Orthorhombic AuMnZrS4 from first principles

AuMnZrS4 was derived from CuMnZrS4 (Imma; itself a constructed crystal) by replacing Cu by Au.

Structure relaxed by r2SCAN in the program VASP. Relaxed separately: PBEsol (Quantum ESPRESSO) and the machine-learned potential PET-OMat-S.

Computing times, on virtual CPUs of a shared Intel Xeon server
Method | k-points | One run
r2SCAN (VASP) | 6×6×6 | not given
PBEsol (Quantum ESPRESSO) | 6×6×6 | 6.2 min on 16 CPUs
mBEEF (VASP) | 6×6×6 | not given
HSE06 (VASP) | 3×3×3 | not given
PET-OMat-S | n/a | under 1 s on 1 CPU
PBEsol+DMFT (w2dynamics) | 6×6×6 | not given
One run is the wall time to compute the 14-atom cell from scratch, at fixed geometry with those k-points, plus any analysis of its bands, orbitals and charges, which differs between methods. DMFT's k-points and times are for primitive cells, which can have fewer atoms, and one run covers its bands and all the iterations of its loop.

r2SCAN tends to overstate a metal's moments. The formation energy's elemental references include antiferromagnetic fcc Mn and the S8 molecule. Bulk AuMnZrS4 was computed with parallel spins. At its relaxed geometry under PBEsol, one antiparallel start ends within 15 meV per magnetic atom, so the true order is left open. That test may not hold for r2SCAN, which finds much larger moments.

The crystal is orthorhombic (Imma). Its primitive cell in extended XYZ format, in Å:
14
Lattice="-3.7887 3.7304 5.1016 3.7887 -3.7304 5.1016 3.7887 3.7304 -5.1016" pbc="T T T"
S 0 0.104 2.467
S 3.789 3.626 2.635
S 0 3.626 2.467
S 3.789 0.104 2.635
S 1.634 1.865 0.007
S 2.155 1.865 5.095
S 2.155 -1.865 5.109
S 1.634 5.596 -0.007
Mn 0 0 0
Mn 0 3.73 0
Au 0 1.865 6.08
Au 3.789 1.865 -0.978
Zr 1.894 1.865 2.551
Zr -1.894 1.865 2.551

At 0 K, PET-OMat-S finds no imaginary vibration at the zone centre.

Formation energy (eV/atom): r2SCAN gives −1.052, PBEsol gives −0.845, PET-OMat-S gives −0.826
Spin moment per atom (μB): r2SCAN gives 0.57, PBEsol gives 0.52
Volume per atom (Å³): r2SCAN gives 20.60, PBEsol gives 19.29, PET-OMat-S gives 20.64
Bulk modulus (GPa): PET-OMat-S gives 59

It has no band gap in r2SCAN. Dynamical mean-field theory (PBEsol+DMFT in w2dynamics; U = 6 eV and J = 0.76 eV on Mn d; a static U of 3 eV on S p) describes the paramagnet at 600 K. Such results depend on U and J, and some true Mott insulators stay metals. The paramagnet is a bad metal, in which d electrons of Mn scatter too strongly to form quasiparticles, so it has no mass enhancement. It has unscreened d moments of up to 4.1 μB.